Relaxed point defects in HfLuLi2N3 (R3m)

Each is one defect in a periodic cell, named by the atoms that it adds and removes. Nearby atoms may have rearranged, and its site needn't be the most stable one. Unless it was free, the lattice is the bulk crystal's, which may come from another functional.

One N vacancy (Hf16Li32Lu16N47), relaxed in r2SCAN:
111
Lattice="6.5749 -3.796 -8.1618 0 7.592 -8.1618 0 0 24.4854" pbc="T T T"
N 4.93 2.846 -11.177
Li 4.935 2.849 -9.112
N 4.932 -0.948 -8.156
N 3.292 1.901 -8.17
N 1.645 4.746 -8.156
Hf 4.927 0.95 -7.025
Hf 3.286 3.792 -7.025
N 4.93 -2.846 -5.775
N 3.284 0.002 -5.783
N 1.644 2.843 -5.783
N 4.932 2.847 -5.776
N 0 5.693 -5.775
Lu 4.925 -0.96 -4.189
Lu 3.288 1.898 -4.209
Lu 1.632 4.745 -4.189
N 3.286 -1.897 -3.007
N 1.647 0.951 -3.015
N 4.944 0.964 -3.025
N 0 3.794 -3.007
N 3.307 3.799 -3.025
Li 4.929 -2.846 -2.174
Li 3.287 0.011 -2.179
Li 1.653 2.841 -2.179
Li 0 5.692 -2.174
Li 4.845 2.797 -2.144
Li 3.28 -1.894 -0.945
Li 1.64 0.947 -0.941
Li 4.948 0.932 -0.938
Li 0 3.787 -0.945
Li 3.281 3.819 -0.938
N 4.93 -2.846 0.001
N 0 0 0.002
N 3.287 -0.002 0.006
N 1.642 2.848 0.006
N 4.932 2.848 -0.004
N 0 5.692 0.001
Hf 4.934 -0.946 1.137
Hf 3.292 1.901 1.15
Hf 1.648 4.746 1.137
Hf 1.641 -0.947 1.158
Hf 0 1.895 1.158
N 3.304 -1.908 2.404
N 1.645 0.95 2.386
N 4.934 0.951 2.378
N 0 3.815 2.404
N 3.291 3.798 2.378
Lu 4.87 -2.812 3.894
Lu 0 5.623 3.894
Lu 0 0 3.977
Lu 3.281 0.011 3.973
Lu 1.65 2.836 3.973
Lu 4.931 2.847 3.978
N 4.938 -0.968 5.137
N 1.645 -0.95 5.146
N 0 1.899 5.146
N 1.631 4.76 5.137
N 3.289 1.899 5.154
Li 3.294 -1.902 5.97
Li 4.941 0.944 5.982
Li 1.646 0.95 5.988
Li 0 3.804 5.97
Li 3.288 3.807 5.982
Li 4.908 -0.955 7.224
Li 1.64 -0.947 7.212
Li 0 1.894 7.212
Li 3.295 1.902 7.217
Li 1.627 4.728 7.224
N 3.283 -1.895 8.154
N 1.645 0.95 8.163
N 4.93 0.95 8.168
N 0 3.791 8.154
N 3.287 3.795 8.168
Hf 4.931 -2.847 9.325
Hf 0 0 9.327
Hf 3.289 -0.004 9.299
Hf 1.641 2.85 9.299
Hf 4.934 2.849 9.32
Hf 0 5.694 9.325
N 4.931 -0.953 10.54
N 1.643 -0.949 10.548
N 0 1.897 10.548
N 1.641 4.747 10.54
N 3.271 1.888 10.566
Lu 3.287 -1.898 12.115
Lu 4.943 0.949 12.135
Lu 1.705 0.985 12.056
Lu 0 3.795 12.115
Lu 3.294 3.807 12.135
N 4.928 -2.845 13.308
N 3.268 0.003 13.299
N 1.637 2.828 13.299
N 0 5.69 13.308
Li 4.922 -0.955 14.144
Li 3.281 1.894 14.132
Li 1.634 4.74 14.144
Li 1.73 -0.999 14.179
Li 0 1.998 14.179
Li 4.935 -2.849 15.382
Li 3.294 0.023 15.386
Li 1.667 2.841 15.386
Li 0 5.698 15.382
Li 0 0 15.458
N 1.643 -0.948 16.32
N 0 1.897 16.32
Hf 3.283 -1.895 17.473
Hf 1.644 0.949 17.487
Hf 0 3.791 17.473
N 0 0 18.705
Lu 1.643 -0.949 20.302
Lu 0 1.898 20.302
Li 0 0 22.307
